Relaxed structures: Fd-3m Mg2GeO4(110) on R-3m NaErS2(10-14)

2 cells of Mg2GeO4(110) on 3 of NaErS2(10-14), with [001] along [20-2-1]; the film is strained by +1.0% and −3.2% in the plane and +1.0% along its normal. The learned potential PET-MAD placed the film on the substrate, for up to three pairs of terminations. DFT then relaxed up to 6 Å on each side of the interface, with the rest of the substrate held and the rest of the film rigid, and the same atoms of each slab alone.

The interface (21 Er, 28 Ge, 56 Mg, 21 Na, 112 O and 42 S atoms), relaxed in r2SCAN+rVV10:
280
Lattice="0 7.9543 0 -11.7419 0 0 0 0 53.76" pbc="T T F"
S -9.782 6.401 6.926
S -5.868 6.401 6.926
S -1.954 6.401 6.926
S -9.784 2.152 7.133
S -5.87 2.152 7.133
S -1.956 2.152 7.133
Na -11.739 4.329 7.052
Na -7.825 4.329 7.052
Na -3.911 4.329 7.052
Er -7.827 0.222 7.22
Er -3.913 0.222 7.22
Er 0.001 0.222 7.22
S -7.828 0.381 9.865
S -3.914 0.381 9.865
S 0 0.381 9.865
Er -9.785 2.307 9.866
Er -5.871 2.307 9.866
Er -1.957 2.307 9.866
Na -9.786 6.241 9.858
Na -5.872 6.241 9.858
Na -1.958 6.241 9.858
S -7.829 4.182 9.958
S -3.915 4.182 9.958
S -0.001 4.182 9.958
S -9.785 2.354 12.633
S -5.871 2.354 12.633
S -1.957 2.354 12.633
Na -7.828 0.251 12.712
Na -3.914 0.251 12.712
Na 0 0.251 12.712
Er -7.828 4.228 12.712
Er -3.914 4.228 12.712
Er 0 4.228 12.712
S -9.785 6.102 12.791
S -5.871 6.102 12.791
S -1.957 6.102 12.791
S -7.828 4.28 15.422
S -3.914 4.28 15.422
S 0 4.28 15.422
Na -9.785 2.177 15.502
Na -5.871 2.177 15.502
Na -1.957 2.177 15.502
Er -9.785 6.154 15.502
Er -5.871 6.154 15.502
Er -1.957 6.154 15.502
S -7.828 0.073 15.581
S -3.914 0.073 15.581
S 0 0.073 15.581
S -9.785 6.206 18.212
S -5.871 6.206 18.212
S -1.957 6.206 18.212
Er -7.828 0.125 18.291
Er -3.914 0.125 18.291
Er 0 0.125 18.291
Na -7.828 4.103 18.291
Na -3.914 4.103 18.291
Na 0 4.103 18.291
S -9.785 1.999 18.37
S -5.871 1.999 18.37
S -1.957 1.999 18.37
S -7.804 0.112 20.909
S -11.731 0.118 20.98
S -3.907 0.124 20.974
Na -9.856 5.908 20.983
Na -5.792 5.908 20.971
Na -1.938 5.926 21.043
Er -5.846 2.048 21.139
Er -1.94 2.075 21.122
Er -9.785 2.023 21.175
S -7.83 3.949 21.384
S -11.728 3.876 21.574
S -3.899 3.89 21.558
Na -7.765 7.223 23.391
S -1.944 1.645 23.691
S -5.996 1.711 23.729
Na -4.099 7.549 23.721
S -9.508 1.586 23.753
Na -11.536 7.614 23.768
Er -7.84 3.705 24.17
Er -3.968 3.429 24.711
S -5.854 5.601 24.834
S -9.799 5.637 24.89
Er -0.143 3.608 24.962
S -1.969 6.163 25.309
Mg -8.015 0.929 25.85
Mg -2.008 0.783 25.978
O -2.039 2.789 26.049
O -10.962 2.265 26.136
O -7.861 2.768 26.084
O -4.795 2.369 26.203
O -9.339 0.321 27.328
O -6.49 0.33 27.282
O -3.473 0.323 27.381
O -0.596 0.322 27.412
Ge -10.841 1.311 27.529
Ge -4.979 1.317 27.506
O -0.508 4.362 27.471
Mg -9.403 6.261 27.496
Mg -6.381 6.284 27.481
Mg -3.448 6.304 27.489
Mg -0.604 6.295 27.509
Ge -2.042 3.503 27.642
O -3.516 4.405 27.577
Ge -7.89 3.474 27.662
O -9.353 4.369 27.693
O -6.453 4.403 27.696
Mg -7.897 0.346 28.9
Mg -2.036 0.349 28.941
Mg -10.842 4.305 28.91
Mg -4.963 4.31 28.913
O -7.9 6.34 28.918
O -10.858 6.382 28.903
O -4.942 6.401 28.9
O -4.976 2.247 29.019
O -10.834 2.26 29.021
O -7.898 2.307 29.01
O -2.025 2.355 28.995
O -2.021 6.303 28.952
O -9.352 0.314 30.41
O -6.453 0.313 30.414
O -3.47 0.319 30.425
O -0.587 0.318 30.424
Mg -9.359 2.342 30.438
Mg -6.439 2.339 30.439
Mg -3.505 2.334 30.441
Mg -0.558 2.333 30.447
O -3.514 4.357 30.432
O -0.55 4.357 30.413
Ge -7.9 5.346 30.418
Ge -2.034 5.33 30.446
Ge -10.838 7.308 30.431
Ge -4.964 7.312 30.431
O -9.383 4.37 30.452
O -6.418 4.369 30.452
Mg -7.902 0.355 31.899
Mg -2.031 0.355 31.899
O -10.837 2.332 31.879
O -4.966 2.332 31.879
O -7.901 2.355 31.879
O -2.03 2.355 31.879
Mg -10.837 4.332 31.899
Mg -4.966 4.332 31.899
O -10.837 6.332 31.919
O -7.901 6.309 31.919
O -4.966 6.332 31.919
O -2.03 6.309 31.919
O -9.365 0.371 33.367
O -6.438 0.373 33.366
O -3.494 0.371 33.367
O -0.567 0.373 33.366
Ge -10.836 1.357 33.366
Ge -4.965 1.357 33.366
Ge -7.901 3.329 33.366
Ge -2.03 3.329 33.366
O -9.373 4.314 33.366
O -6.429 4.315 33.367
O -3.502 4.314 33.366
O -0.558 4.315 33.367
Mg -9.369 6.32 33.366
Mg -6.433 6.321 33.367
Mg -3.498 6.32 33.366
Mg -0.562 6.321 33.367
Mg -7.901 0.355 34.834
Mg -2.03 0.355 34.834
Mg -10.837 4.332 34.834
Mg -4.966 4.332 34.834
O -10.836 6.332 34.814
O -7.901 6.309 34.814
O -4.965 6.332 34.814
O -2.03 6.309 34.814
O -10.836 2.332 34.854
O -4.965 2.332 34.854
O -7.901 2.355 34.854
O -2.03 2.355 34.854
O -9.365 0.338 36.301
O -6.438 0.337 36.301
O -3.494 0.338 36.301
O -0.567 0.337 36.301
Mg -9.369 2.344 36.301
Mg -6.433 2.343 36.3
Mg -3.498 2.344 36.301
Mg -0.562 2.343 36.3
O -9.373 4.35 36.3
O -6.43 4.348 36.302
O -3.502 4.35 36.3
O -0.559 4.348 36.302
Ge -7.901 5.335 36.301
Ge -2.03 5.335 36.301
Ge -10.836 7.307 36.301
Ge -4.965 7.307 36.301
O -10.837 2.332 37.748
O -4.966 2.332 37.748
O -7.901 2.355 37.748
O -2.03 2.355 37.748
Mg -7.902 0.355 37.768
Mg -2.031 0.355 37.768
Mg -10.837 4.332 37.768
Mg -4.966 4.332 37.768
O -10.837 6.332 37.788
O -7.901 6.309 37.788
O -4.966 6.332 37.788
O -2.03 6.309 37.788
O -9.365 0.371 39.236
O -6.438 0.373 39.235
O -3.494 0.371 39.236
O -0.567 0.373 39.235
Ge -10.836 1.357 39.235
Ge -4.965 1.357 39.235
Ge -7.901 3.329 39.235
Ge -2.03 3.329 39.235
O -9.373 4.314 39.235
O -6.429 4.315 39.236
O -3.502 4.314 39.235
O -0.558 4.315 39.236
Mg -9.369 6.32 39.235
Mg -6.433 6.321 39.236
Mg -3.498 6.32 39.235
Mg -0.562 6.321 39.236
Mg -7.901 0.355 40.703
Mg -2.03 0.355 40.703
O -10.836 2.332 40.723
O -4.965 2.332 40.723
O -7.901 2.355 40.723
O -2.03 2.355 40.723
Mg -10.837 4.332 40.703
Mg -4.966 4.332 40.703
O -10.836 6.332 40.683
O -7.901 6.309 40.683
O -4.965 6.332 40.683
O -2.03 6.309 40.683
Ge -7.903 5.277 42.115
Ge -2.032 5.277 42.115
Ge -10.842 7.357 42.114
Ge -4.971 7.357 42.114
O -9.351 0.345 42.181
O -3.48 0.345 42.181
O -6.454 0.359 42.184
O -0.583 0.359 42.184
Mg -9.364 2.346 42.213
Mg -6.435 2.344 42.204
Mg -3.493 2.346 42.213
Mg -0.564 2.344 42.204
O -9.398 4.343 42.175
O -6.407 4.333 42.181
O -3.527 4.343 42.175
O -0.536 4.333 42.181
O -10.876 6.308 43.535
O -5.005 6.308 43.535
O -7.891 6.367 43.513
O -2.02 6.367 43.513
O -7.899 2.411 43.653
O -2.028 2.411 43.653
Mg -7.867 0.444 43.76
Mg -1.996 0.444 43.76
O -10.804 2.233 43.751
O -4.933 2.233 43.751
Mg -10.9 4.218 43.826
Mg -5.029 4.218 43.826
Mg -9.379 6.321 44.718
Mg -3.508 6.321 44.718
Mg -6.457 6.29 44.792
Mg -0.586 6.29 44.792
Ge -8.003 3.467 45.147
Ge -2.132 3.467 45.147
O -6.542 4.449 45.147
O -0.671 4.449 45.147
O -9.408 4.505 45.086
O -3.537 4.505 45.086
O -9.3 0.187 45.186
O -6.394 0.19 45.249
O -3.429 0.187 45.186
O -0.523 0.19 45.249
Ge -10.687 1.256 45.263
Ge -4.816 1.256 45.263
O -8.255 2.511 46.527
O -2.384 2.511 46.527
Mg -6.95 1.284 46.816
Mg -1.079 1.284 46.816
O -11.041 1.88 46.809
O -5.17 1.88 46.809

The strained slab of Fd-3m Mg2GeO4(110) alone (28 Ge, 56 Mg and 112 O atoms), relaxed in r2SCAN+rVV10:
196
Lattice="0 7.9543 0 -11.7419 0 0 0 0 34.56" pbc="T T F"
Mg -8.846 1.272 6.736
Mg -2.97 1.268 6.738
O -10.626 1.893 6.765
O -4.751 1.889 6.764
O -7.551 2.515 7.042
O -1.679 2.517 7.04
O -9.394 0.195 8.329
O -3.522 0.194 8.331
Ge -10.974 1.27 8.314
Ge -5.101 1.27 8.314
O -6.482 0.19 8.393
O -0.613 0.191 8.392
Ge -7.795 3.463 8.43
Ge -1.924 3.463 8.429
O -9.256 4.449 8.429
O -3.384 4.449 8.43
O -6.386 4.501 8.488
O -0.515 4.502 8.488
Mg -9.336 6.294 8.785
Mg -3.465 6.293 8.786
Mg -6.409 6.322 8.851
Mg -0.539 6.323 8.85
Mg -7.918 0.445 9.821
Mg -2.047 0.445 9.822
O -10.857 2.237 9.831
O -4.986 2.237 9.831
Mg -10.768 4.22 9.76
Mg -4.897 4.22 9.76
O -7.891 2.412 9.925
O -2.02 2.412 9.925
O -10.788 6.311 10.041
O -4.917 6.31 10.042
O -7.897 6.365 10.063
O -2.026 6.365 10.063
O -6.439 0.347 11.396
O -0.569 0.347 11.396
O -9.334 0.36 11.392
O -3.463 0.359 11.393
Mg -9.354 2.346 11.376
Mg -6.426 2.347 11.372
Mg -3.484 2.346 11.376
Mg -0.555 2.347 11.372
O -9.382 4.336 11.396
O -6.391 4.344 11.401
O -3.511 4.335 11.396
O -0.519 4.344 11.401
Ge -7.886 5.279 11.467
Ge -2.015 5.279 11.467
Ge -10.819 7.359 11.466
Ge -4.948 7.359 11.467
Mg -7.888 0.356 12.879
Mg -2.017 0.356 12.879
O -10.823 2.333 12.859
O -4.952 2.333 12.859
O -7.888 2.357 12.859
O -2.017 2.357 12.859
Mg -10.823 4.333 12.879
Mg -4.952 4.333 12.879
O -10.823 6.334 12.899
O -7.888 6.311 12.899
O -4.952 6.334 12.899
O -2.017 6.311 12.899
O -9.352 0.373 14.347
O -6.424 0.374 14.346
O -3.481 0.373 14.347
O -0.553 0.374 14.346
Ge -10.823 1.359 14.347
Ge -4.952 1.359 14.347
Ge -7.888 3.331 14.346
Ge -2.017 3.331 14.346
O -9.36 4.316 14.346
O -6.416 4.317 14.347
O -3.489 4.316 14.346
O -0.545 4.317 14.347
Mg -9.355 6.322 14.346
Mg -6.42 6.323 14.347
Mg -3.484 6.322 14.346
Mg -0.549 6.323 14.347
Mg -7.888 0.356 15.814
Mg -2.017 0.356 15.814
O -10.823 2.333 15.834
O -4.952 2.333 15.834
O -7.888 2.357 15.834
O -2.017 2.357 15.834
Mg -10.824 4.334 15.814
Mg -4.953 4.334 15.814
O -10.823 6.334 15.794
O -7.888 6.311 15.794
O -4.952 6.334 15.794
O -2.017 6.311 15.794
O -9.351 0.34 17.281
O -6.424 0.339 17.281
O -3.481 0.34 17.281
O -0.553 0.339 17.281
Mg -9.355 2.346 17.281
Mg -6.42 2.344 17.281
Mg -3.485 2.346 17.281
Mg -0.549 2.344 17.281
O -6.416 4.35 17.282
O -0.545 4.35 17.282
O -9.36 4.351 17.28
O -3.489 4.351 17.28
Ge -7.888 5.336 17.281
Ge -2.017 5.336 17.281
Ge -10.823 7.308 17.281
Ge -4.952 7.308 17.281
Mg -7.888 0.356 18.748
Mg -2.017 0.356 18.748
O -10.823 2.333 18.728
O -4.952 2.333 18.728
O -7.888 2.357 18.728
O -2.017 2.357 18.728
Mg -10.823 4.333 18.748
Mg -4.952 4.333 18.748
O -10.823 6.334 18.768
O -7.888 6.311 18.768
O -4.952 6.334 18.768
O -2.017 6.311 18.768
O -9.352 0.373 20.216
O -6.424 0.374 20.215
O -3.481 0.373 20.216
O -0.553 0.374 20.215
Ge -10.823 1.359 20.216
Ge -4.952 1.359 20.216
Ge -7.888 3.331 20.215
Ge -2.017 3.331 20.215
O -9.36 4.316 20.215
O -6.416 4.317 20.216
O -3.489 4.316 20.215
O -0.545 4.317 20.216
Mg -9.355 6.322 20.215
Mg -6.42 6.323 20.216
Mg -3.484 6.322 20.215
Mg -0.549 6.323 20.216
Mg -7.888 0.356 21.683
Mg -2.017 0.356 21.683
O -10.823 2.333 21.703
O -4.952 2.333 21.703
O -7.888 2.357 21.703
O -2.017 2.357 21.703
Mg -10.824 4.334 21.683
Mg -4.953 4.334 21.683
O -10.823 6.334 21.663
O -7.888 6.311 21.663
O -4.952 6.334 21.663
O -2.017 6.311 21.663
Ge -7.889 5.279 23.095
Ge -2.018 5.279 23.095
Ge -10.829 7.359 23.094
Ge -4.958 7.359 23.094
O -9.338 0.347 23.161
O -3.467 0.347 23.161
O -6.441 0.36 23.164
O -0.57 0.36 23.164
Mg -9.351 2.348 23.194
Mg -6.422 2.346 23.184
Mg -3.48 2.348 23.194
Mg -0.551 2.346 23.184
O -9.384 4.345 23.155
O -6.394 4.335 23.161
O -3.514 4.345 23.155
O -0.522 4.335 23.161
O -10.863 6.309 24.516
O -4.992 6.309 24.516
O -7.877 6.369 24.493
O -2.006 6.369 24.493
O -7.886 2.413 24.633
O -2.015 2.413 24.633
Mg -7.854 0.445 24.74
Mg -1.983 0.445 24.74
O -10.79 2.235 24.731
O -4.92 2.235 24.731
Mg -10.887 4.22 24.806
Mg -5.016 4.22 24.806
Mg -9.366 6.323 25.698
Mg -3.495 6.323 25.698
Mg -6.444 6.292 25.773
Mg -0.573 6.292 25.773
Ge -7.989 3.469 26.128
Ge -2.118 3.469 26.128
O -9.395 4.507 26.066
O -6.529 4.451 26.127
O -3.524 4.507 26.066
O -0.658 4.451 26.127
O -9.286 0.189 26.166
O -6.381 0.191 26.229
O -3.415 0.189 26.166
O -0.51 0.191 26.229
Ge -10.674 1.257 26.243
Ge -4.803 1.257 26.243
O -8.242 2.513 27.507
O -2.371 2.513 27.507
Mg -6.936 1.286 27.796
Mg -1.065 1.286 27.796
O -11.028 1.882 27.79
O -5.157 1.882 27.79

The interface (21 Er, 28 Ge, 56 Mg, 21 Na, 112 O and 42 S atoms), relaxed in r2SCAN+rVV10:
280
Lattice="0 7.9543 0 -11.7419 0 0 0 0 53.76" pbc="T T F"
S -9.782 6.401 6.956
S -5.868 6.401 6.956
S -1.954 6.401 6.956
Na -11.739 4.329 7.083
Na -7.825 4.329 7.083
Na -3.911 4.329 7.083
S -9.784 2.152 7.163
S -5.87 2.152 7.163
S -1.956 2.152 7.163
Er -7.827 0.222 7.25
Er -3.913 0.222 7.25
Er 0.001 0.222 7.25
S -7.828 0.381 9.896
S -3.914 0.381 9.896
S 0 0.381 9.896
Er -9.785 2.307 9.896
Er -5.871 2.307 9.896
Er -1.957 2.307 9.896
Na -9.786 6.241 9.889
Na -5.872 6.241 9.889
Na -1.958 6.241 9.889
S -7.829 4.182 9.989
S -3.915 4.182 9.989
S -0.001 4.182 9.989
Na -7.828 0.251 12.743
Na -3.914 0.251 12.743
Na 0 0.251 12.743
S -9.785 2.354 12.664
S -5.871 2.354 12.664
S -1.957 2.354 12.664
Er -7.828 4.228 12.743
Er -3.914 4.228 12.743
Er 0 4.228 12.743
S -9.785 6.102 12.822
S -5.871 6.102 12.822
S -1.957 6.102 12.822
Na -9.785 2.177 15.532
Na -5.871 2.177 15.532
Na -1.957 2.177 15.532
S -7.828 4.28 15.453
S -3.914 4.28 15.453
S 0 4.28 15.453
Er -9.785 6.154 15.532
Er -5.871 6.154 15.532
Er -1.957 6.154 15.532
S -7.828 0.073 15.612
S -3.914 0.073 15.612
S 0 0.073 15.612
S -9.785 6.206 18.243
S -5.871 6.206 18.243
S -1.957 6.206 18.243
Er -7.828 0.125 18.322
Er -3.914 0.125 18.322
Er 0 0.125 18.322
Na -7.828 4.103 18.322
Na -3.914 4.103 18.322
Na 0 4.103 18.322
S -9.785 1.999 18.401
S -5.871 1.999 18.401
S -1.957 1.999 18.401
S -7.827 0.187 20.996
Na -1.956 5.994 21.043
S -3.904 0.165 21.051
S -0.007 0.165 21.051
Er -9.811 2.046 21.109
Er -5.843 2.046 21.109
S -7.826 3.946 21.098
Na -9.838 6.029 21.093
Na -5.815 6.029 21.094
Er -1.956 2.049 21.204
S -3.881 3.915 21.377
S -0.03 3.915 21.377
Er -7.826 4.057 23.676
S -9.611 2.087 23.781
S -6.04 2.087 23.782
Na -7.826 7.869 23.776
S -1.954 1.972 23.923
S -9.822 5.824 23.869
S -5.83 5.823 23.871
Na -11.529 0.169 24.083
Na -4.122 0.169 24.081
Er -11.607 3.733 24.213
Er -4.043 3.733 24.213
S -1.953 5.318 25.266
O -10.88 4.191 26.203
O -4.766 4.191 26.204
Mg -10.758 6.152 26.173
Mg -4.886 6.152 26.173
O -10.83 0.116 26.256
O -4.813 0.116 26.256
Mg -9.472 0.474 27.578
Mg -6.172 0.473 27.578
Ge -1.951 5.381 27.577
O -9.277 6.308 27.574
O -6.367 6.309 27.575
Mg -3.501 0.397 27.657
Mg -0.401 0.397 27.657
O -3.415 2.334 27.693
O -0.486 2.334 27.693
O -9.271 2.395 27.664
O -6.373 2.395 27.665
Ge -10.774 3.278 27.691
Ge -4.87 3.278 27.691
O -3.431 6.318 27.687
O -0.471 6.318 27.686
Ge -7.822 5.654 28.152
O -7.822 0.235 28.989
Mg -7.822 2.329 29.007
Mg -1.951 2.361 29.01
O -1.951 0.325 29.064
O -1.951 4.374 29.058
Mg -10.814 6.338 29.129
Mg -4.83 6.338 29.129
O -10.744 0.369 29.159
O -4.899 0.369 29.159
O -10.732 4.34 29.153
O -7.822 4.344 29.237
O -4.911 4.34 29.154
O -9.276 6.347 30.549
Ge -10.765 1.365 30.61
Ge -4.878 1.365 30.61
O -9.252 2.296 30.59
O -6.392 2.296 30.59
O -3.397 2.332 30.597
O -0.505 2.332 30.597
Mg -9.322 4.3 30.631
Mg -6.322 4.3 30.631
Mg -3.406 4.338 30.558
Mg -0.495 4.338 30.558
O -6.367 6.347 30.55
O -3.425 6.353 30.61
O -0.476 6.353 30.61
Ge -1.951 7.343 30.579
Ge -7.822 7.372 30.597
O -10.757 4.327 32.044
O -4.886 4.327 32.044
O -7.822 4.35 32.044
O -1.951 4.35 32.044
O -7.822 0.35 32.084
O -1.951 0.35 32.084
O -10.757 0.373 32.084
O -4.886 0.373 32.084
Mg -7.822 2.35 32.064
Mg -1.951 2.35 32.064
Mg -10.758 6.327 32.064
Mg -4.887 6.327 32.064
Mg -9.289 0.361 33.532
Mg -6.354 0.362 33.531
Mg -3.418 0.361 33.532
Mg -0.483 0.362 33.531
O -9.285 2.367 33.532
O -6.358 2.368 33.532
O -3.414 2.367 33.532
O -0.487 2.368 33.532
Ge -10.757 3.352 33.532
Ge -4.886 3.352 33.532
Ge -7.821 5.324 33.532
Ge -1.95 5.324 33.532
O -9.293 6.309 33.531
O -6.35 6.311 33.532
O -3.422 6.309 33.531
O -0.479 6.311 33.532
O -7.821 0.35 34.979
O -1.95 0.35 34.979
O -10.757 0.373 34.979
O -4.886 0.373 34.979
Mg -7.822 2.35 34.999
Mg -1.951 2.35 34.999
O -10.757 4.327 35.019
O -4.886 4.327 35.019
O -7.821 4.35 35.019
O -1.95 4.35 35.019
Mg -10.757 6.327 34.999
Mg -4.886 6.327 34.999
Ge -10.757 1.347 36.466
Ge -4.886 1.347 36.466
O -9.286 2.334 36.467
O -6.358 2.332 36.465
O -3.415 2.334 36.467
O -0.487 2.332 36.465
Mg -9.289 4.339 36.466
Mg -6.354 4.338 36.466
Mg -3.418 4.339 36.466
Mg -0.483 4.338 36.466
O -9.293 6.345 36.466
O -6.35 6.344 36.466
O -3.422 6.345 36.466
O -0.479 6.344 36.466
Ge -7.821 7.33 36.466
Ge -1.95 7.33 36.466
Mg -7.822 2.35 37.933
Mg -1.951 2.35 37.933
O -10.757 4.327 37.913
O -4.886 4.327 37.913
O -7.822 4.35 37.913
O -1.951 4.35 37.913
Mg -10.758 6.327 37.933
Mg -4.887 6.327 37.933
O -7.822 0.35 37.953
O -1.951 0.35 37.953
O -10.757 0.373 37.953
O -4.886 0.373 37.953
Mg -9.289 0.361 39.401
Mg -6.354 0.362 39.4
Mg -3.418 0.361 39.401
Mg -0.483 0.362 39.4
O -9.285 2.367 39.401
O -6.358 2.368 39.401
O -3.414 2.367 39.401
O -0.487 2.368 39.401
Ge -10.757 3.352 39.4
Ge -4.886 3.352 39.4
Ge -7.821 5.324 39.401
Ge -1.95 5.324 39.401
O -9.293 6.309 39.4
O -6.35 6.311 39.401
O -3.422 6.309 39.4
O -0.479 6.311 39.401
O -7.821 0.35 40.848
O -1.95 0.35 40.848
O -10.757 0.373 40.848
O -4.886 0.373 40.848
Mg -7.822 2.35 40.868
Mg -1.951 2.35 40.868
O -10.757 4.327 40.888
O -4.886 4.327 40.888
O -7.821 4.35 40.888
O -1.95 4.35 40.888
Mg -10.757 6.327 40.868
Mg -4.886 6.327 40.868
Ge -10.758 1.357 42.336
Ge -4.887 1.357 42.336
O -9.26 2.301 42.327
O -6.384 2.301 42.327
O -3.389 2.301 42.327
O -0.513 2.301 42.327
Mg -9.325 4.303 42.32
Mg -6.319 4.303 42.32
Mg -3.454 4.303 42.32
Mg -0.448 4.303 42.32
Ge -7.823 7.371 42.347
Ge -1.952 7.371 42.347
O -9.28 6.349 42.37
O -6.366 6.35 42.371
O -3.409 6.349 42.37
O -0.495 6.35 42.371
O -7.822 4.331 43.686
O -1.951 4.331 43.686
O -10.758 0.359 43.785
O -4.887 0.359 43.785
O -10.758 4.367 43.792
O -4.887 4.367 43.792
Mg -10.759 6.345 43.809
Mg -4.888 6.345 43.809
O -7.823 0.275 43.922
O -1.952 0.275 43.922
Mg -7.822 2.331 43.924
Mg -1.951 2.331 43.924
Ge -7.822 5.525 44.893
Ge -1.951 5.525 44.893
O -9.289 2.403 45.235
O -6.356 2.403 45.237
O -3.418 2.403 45.235
O -0.485 2.403 45.237
Mg -9.428 0.483 45.339
Mg -6.218 0.481 45.338
Mg -3.557 0.483 45.339
Mg -0.347 0.481 45.338
Ge -10.758 3.352 45.354
Ge -4.887 3.352 45.354
O -9.251 6.314 45.361
O -6.39 6.311 45.36
O -3.38 6.314 45.361
O -0.52 6.311 45.36
O -10.76 0.061 46.658
O -4.889 0.061 46.658
Mg -10.758 6.145 46.75
Mg -4.888 6.145 46.75
O -10.757 4.292 46.784
O -4.886 4.292 46.784

The strained slab of Fd-3m Mg2GeO4(110) alone (28 Ge, 56 Mg and 112 O atoms), relaxed in r2SCAN+rVV10:
196
Lattice="0 7.9543 0 -11.7419 0 0 0 0 34.56" pbc="T T F"
O -10.756 4.311 6.96
O -4.885 4.311 6.96
Mg -10.755 6.171 6.951
Mg -4.884 6.171 6.951
O -10.755 0.09 7.082
O -4.884 0.09 7.082
Mg -9.424 0.502 8.397
Mg -6.216 0.502 8.397
Mg -3.553 0.502 8.397
Mg -0.345 0.502 8.397
Ge -10.756 3.372 8.389
Ge -4.885 3.372 8.388
O -9.251 6.327 8.38
O -6.388 6.327 8.379
O -3.38 6.327 8.38
O -0.518 6.327 8.379
O -9.289 2.42 8.507
O -6.352 2.42 8.507
O -3.418 2.42 8.507
O -0.481 2.42 8.507
Ge -7.82 5.552 8.855
Ge -1.949 5.552 8.855
O -7.82 0.295 9.821
O -1.949 0.295 9.821
Mg -7.82 2.354 9.818
Mg -1.949 2.354 9.818
Mg -10.756 6.361 9.916
Mg -4.885 6.361 9.916
O -10.756 0.38 9.955
O -4.885 0.38 9.955
O -10.756 4.383 9.954
O -4.885 4.383 9.954
O -7.82 4.353 10.058
O -1.949 4.353 10.058
Ge -10.756 1.376 11.408
Ge -4.885 1.376 11.408
O -9.259 2.322 11.414
O -6.382 2.321 11.414
O -3.387 2.322 11.414
O -0.511 2.322 11.414
Mg -9.323 4.324 11.422
Mg -6.317 4.323 11.422
Mg -3.453 4.324 11.422
Mg -0.446 4.324 11.422
O -9.281 6.372 11.373
O -6.359 6.372 11.373
O -3.41 6.372 11.373
O -0.488 6.372 11.373
Ge -7.82 7.389 11.398
Ge -1.949 7.389 11.398
O -10.755 0.393 12.897
O -7.82 0.37 12.897
O -4.884 0.393 12.897
O -1.949 0.37 12.897
Mg -7.82 2.37 12.877
Mg -1.949 2.37 12.877
O -10.755 4.347 12.857
O -4.884 4.347 12.857
O -7.82 4.37 12.857
O -1.949 4.37 12.857
Mg -10.756 6.347 12.877
Mg -4.885 6.347 12.877
Mg -9.288 0.381 14.345
Mg -6.352 0.382 14.344
Mg -3.417 0.381 14.345
Mg -0.481 0.382 14.344
O -9.284 2.387 14.344
O -6.356 2.388 14.344
O -3.413 2.387 14.344
O -0.485 2.388 14.344
Ge -10.755 3.373 14.344
Ge -4.884 3.373 14.344
Ge -7.82 5.345 14.344
Ge -1.949 5.345 14.344
O -9.292 6.329 14.343
O -6.349 6.331 14.345
O -3.421 6.329 14.343
O -0.478 6.331 14.345
O -10.755 0.393 15.791
O -7.82 0.37 15.791
O -4.885 0.393 15.791
O -1.949 0.37 15.791
Mg -7.82 2.37 15.811
Mg -1.95 2.37 15.811
O -10.756 4.347 15.831
O -4.885 4.347 15.831
O -7.82 4.37 15.832
O -1.949 4.37 15.832
Mg -10.756 6.347 15.811
Mg -4.885 6.347 15.811
Ge -10.755 1.367 17.279
Ge -4.884 1.367 17.279
O -9.284 2.354 17.279
O -6.356 2.352 17.278
O -3.413 2.354 17.279
O -0.485 2.352 17.278
Mg -9.288 4.359 17.278
Mg -6.352 4.358 17.279
Mg -3.417 4.359 17.278
Mg -0.481 4.358 17.279
O -9.292 6.365 17.279
O -6.348 6.364 17.279
O -3.421 6.365 17.279
O -0.477 6.364 17.279
Ge -7.82 7.35 17.279
Ge -1.949 7.35 17.279
Mg -7.82 2.37 18.746
Mg -1.949 2.37 18.746
O -10.755 4.347 18.726
O -4.884 4.347 18.726
O -7.82 4.37 18.726
O -1.949 4.37 18.726
Mg -10.756 6.347 18.746
Mg -4.885 6.347 18.746
O -10.755 0.393 18.766
O -7.82 0.37 18.766
O -4.884 0.393 18.766
O -1.949 0.37 18.766
Mg -9.288 0.381 20.213
Mg -6.352 0.382 20.213
Mg -3.417 0.381 20.213
Mg -0.481 0.382 20.213
O -9.284 2.387 20.213
O -6.356 2.388 20.213
O -3.413 2.387 20.213
O -0.485 2.388 20.213
Ge -10.755 3.373 20.213
Ge -4.884 3.373 20.213
Ge -7.82 5.345 20.213
Ge -1.949 5.345 20.213
O -9.292 6.329 20.212
O -6.349 6.331 20.214
O -3.421 6.329 20.212
O -0.478 6.331 20.214
O -10.755 0.393 21.66
O -7.82 0.37 21.66
O -4.885 0.393 21.66
O -1.949 0.37 21.66
Mg -7.82 2.37 21.68
Mg -1.95 2.37 21.68
O -10.756 4.347 21.7
O -4.885 4.347 21.7
O -7.82 4.37 21.7
O -1.949 4.37 21.7
Mg -10.756 6.347 21.68
Mg -4.885 6.347 21.68
Ge -10.756 1.377 23.148
Ge -4.885 1.377 23.148
O -9.258 2.321 23.14
O -6.383 2.321 23.139
O -3.387 2.321 23.14
O -0.512 2.321 23.139
Mg -9.324 4.323 23.133
Mg -6.317 4.323 23.133
Mg -3.453 4.323 23.133
Mg -0.446 4.323 23.133
O -9.278 6.369 23.183
O -6.364 6.37 23.183
O -3.407 6.369 23.183
O -0.493 6.37 23.183
Ge -7.822 7.391 23.16
Ge -1.951 7.391 23.16
O -7.821 4.351 24.499
O -1.95 4.351 24.499
O -10.756 0.379 24.597
O -4.885 0.379 24.597
O -10.756 4.387 24.604
O -4.885 4.387 24.604
Mg -10.757 6.365 24.622
Mg -4.886 6.365 24.622
O -7.821 0.295 24.735
O -1.95 0.295 24.735
Mg -7.821 2.351 24.737
Mg -1.95 2.351 24.737
Ge -7.82 5.545 25.705
Ge -1.949 5.545 25.705
O -9.288 2.423 26.048
O -6.355 2.423 26.049
O -3.417 2.423 26.048
O -0.484 2.423 26.049
Mg -9.427 0.504 26.152
Mg -6.217 0.501 26.151
Mg -3.556 0.504 26.152
Mg -0.346 0.501 26.151
Ge -10.757 3.372 26.167
Ge -4.886 3.372 26.167
O -9.249 6.334 26.174
O -6.389 6.331 26.172
O -3.378 6.334 26.174
O -0.518 6.331 26.172
O -10.758 0.081 27.471
O -4.888 0.081 27.471
O -10.755 4.312 27.596
O -4.884 4.312 27.596
Mg -10.757 6.165 27.562
Mg -4.886 6.165 27.562
